Relaxed structures from a DFT study of these cases:
- solid C18H40Cl2N2Si4; molecular crystal, 2 formula units per primitive cell
- gaseous C18H40Cl2N2Si4; 2 formula units per primitive cell

They can include metastable forms, forms that only their symmetry keeps from distorting, and reference structures, such as a clean host or a free molecule. Many lattices were held, and may come from another functional.

The crystal (C18H40Cl2N2Si4), relaxed in rev-vdW-DF2 with the lattice free:
{"group": "P2_1/c", "cell": {"a": 10.489, "b": 9.579, "c": 13.491, "beta": 104.75}, "sites": [["C", "4e", 0.0124, 0.1772, 0.4279], ["C", "4e", 0.0934, 0.0899, 0.8033], ["C", "4e", 0.193, 0.0883, 0.0391], ["C", "4e", 0.2266, 0.7139, 0.8973], ["C", "4e", 0.3021, 0.1985, 0.4104], ["C", "4e", 0.3417, 0.6426, 0.7634], ["C", "4e", 0.3566, 0.2246, 0.3317], ["C", "4e", 0.3615, 0.6936, 0.8745], ["C", "4e", 0.4371, 0.6676, 0.389], ["Cl", "4e", 0.293, 0.026, 0.6119], ["H", "4e", 0.0049, 0.0305, 0.8081], ["H", "4e", 0.0088, 0.6021, 0.1362], ["H", "4e", 0.034, 0.1176, 0.5], ["H", "4e", 0.0663, 0.154, 0.7331], ["H", "4e", 0.0783, 0.7381, 0.077], ["H", "4e", 0.1073, 0.0245, 0.0438], ["H", "4e", 0.1657, 0.7125, 0.3424], ["H", "4e", 0.1687, 0.0144, 0.7942], ["H", "4e", 0.1726, 0.614, 0.8908], ["H", "4e", 0.2212, 0.1521, 0.1094], ["H", "4e", 0.2382, 0.7456, 0.4755], ["H", "4e", 0.2751, 0.0166, 0.0388], ["H", "4e", 0.2818, 0.5467, 0.7502], ["H", "4e", 0.291, 0.7228, 0.7087], ["H", "4e", 0.3161, 0.1983, 0.7719], ["H", "4e", 0.3832, 0.5881, 0.3354], ["H", "4e", 0.4373, 0.6194, 0.7472], ["H", "4e", 0.4456, 0.1704, 0.3228], ["H", "4e", 0.452, 0.6288, 0.4681], ["H", "4e", 0.4652, 0.1804, 0.1266], ["N", "4e", 0.4372, 0.5902, 0.9471], ["Si", "4e", 0.1508, 0.2018, 0.921], ["Si", "4e", 0.3955, 0.0636, 0.4996]]}

A free molecule (18 C, 2 Cl, 40 H, 2 N and 4 Si atoms), relaxed in rev-vdW-DF2:
66
pbc="F F F"
H -0.886 2.609 -0.796
H -0.102 3.907 -1.857
H 0.886 -2.609 0.796
H 0.102 -3.907 1.857
H -1.372 -3.028 -3.03
H -1.074 -3.105 -1.271
H 0.221 -2.56 -2.369
H -3.09 -1.623 -0.835
H -3.407 -1.551 -2.584
H -3.228 -0.039 -1.644
H -1.409 0.733 -3.254
H -1.574 -0.786 -4.185
H 0.017 -0.299 -3.555
H 1.372 3.028 3.03
H 1.074 3.105 1.271
H -0.221 2.56 2.369
H 3.09 1.623 0.835
H 3.407 1.551 2.584
H 3.228 0.039 1.644
H 1.409 -0.733 3.254
H 1.574 0.786 4.185
H -0.017 0.299 3.555
H 4.043 3.247 -0.986
H 4.875 2.93 -2.526
H 4.304 1.568 -1.53
H 3.289 1.9 -4.999
H 1.54 1.593 -4.878
H 2.695 0.503 -4.068
H 2.042 5.11 -2.474
H 1.161 4.515 -3.905
H 2.918 4.762 -3.98
H -4.043 -3.247 0.986
H -4.875 -2.93 2.526
H -4.304 -1.568 1.53
H -3.289 -1.9 4.999
H -1.54 -1.593 4.878
H -2.695 -0.503 4.068
H -2.042 -5.11 2.474
H -1.161 -4.515 3.905
H -2.918 -4.762 3.98
Cl 2.474 -0.761 -1.427
Cl -2.474 0.761 1.427
C -0.036 2.899 -1.429
C 0.036 -2.899 1.429
C 1.011 2.08 -1.664
C -1.011 -2.08 1.664
N -0.654 -0.416 -0.922
N 0.654 0.416 0.922
C -0.864 -2.532 -2.187
C -2.859 -1.069 -1.759
C -1.064 -0.309 -3.334
C 0.864 2.532 2.187
C 2.859 1.069 1.759
C 1.064 0.309 3.334
C -1.351 -1.08 -2.039
C 1.351 1.08 2.039
C 4.06 2.586 -1.868
C 2.491 1.553 -4.323
C 2.096 4.42 -3.331
C -4.06 -2.586 1.868
C -2.491 -1.553 4.323
C -2.096 -4.42 3.331
Si 2.42 2.644 -2.79
Si -2.42 -2.644 2.79
Si 0.862 0.428 -0.804
Si -0.862 -0.428 0.804

A free molecule (18 C, 2 Cl, 40 H, 2 N and 4 Si atoms), relaxed in rev-vdW-DF2:
66
pbc="F F F"
H 3.669 -1.907 3.386
H 3.952 -0.252 2.605
H -0.373 3.649 -2.342
H 0.756 2.799 -1.149
H -0.872 3.722 2.653
H -0.952 3.362 0.908
H 0.621 3.336 1.751
H -2.637 1.509 1.287
H -2.624 1.917 3.02
H -2.318 0.236 2.496
H -0.089 0.237 3.784
H -0.426 1.907 4.316
H 1.103 1.533 3.485
H 3.683 -1.912 -2.287
H 3.767 -0.944 -0.796
H 2.785 -2.435 -0.835
H 3.002 1.123 -2.076
H 2.994 0.128 -3.56
H 1.538 1.047 -3.094
H 0.111 -1.045 -3.128
H 1.541 -1.954 -3.673
H 0.627 -2.502 -2.238
H -1.158 -1.723 2.343
H -0.542 -1.946 4.007
H -1.194 -3.333 3.102
H 0.192 -4.621 0.875
H 1.784 -4.108 0.268
H 0.336 -3.112 -0.057
H 2.129 -3.472 4.503
H 2.975 -4.258 3.144
H 1.388 -4.856 3.672
H -4.132 2.538 -0.814
H -5.064 1.735 -2.1
H -4.15 0.758 -0.925
H -3.579 0.354 -4.487
H -1.801 0.371 -4.56
H -2.635 -0.65 -3.359
H -2.714 4.253 -2.979
H -1.869 3.467 -4.338
H -3.64 3.398 -4.231
Cl 3.044 1.632 0.95
Cl -1.947 -1.134 -0.556
C 3.302 -1.128 2.708
C -0.185 2.768 -1.716
C 2.133 -1.244 2.047
C -1.044 1.729 -1.65
N -0.024 0.77 1.123
N 1.121 -0.294 -0.716
C -0.449 3.098 1.85
C -2.143 1.294 2.25
C 0.026 1.297 3.519
C 3.1 -1.561 -1.421
C 2.385 0.463 -2.705
C 0.988 -1.616 -2.782
C -0.642 1.605 2.173
C 1.888 -0.747 -1.894
C -0.606 -2.405 3.008
C 0.835 -3.744 0.692
C 1.988 -3.944 3.518
C -4.132 1.686 -1.514
C -2.663 0.321 -3.875
C -2.712 3.369 -3.637
Si 1.091 -2.814 2.307
Si -2.641 1.76 -2.661
Si 1.578 0.127 0.909
Si -0.479 0.362 -0.508
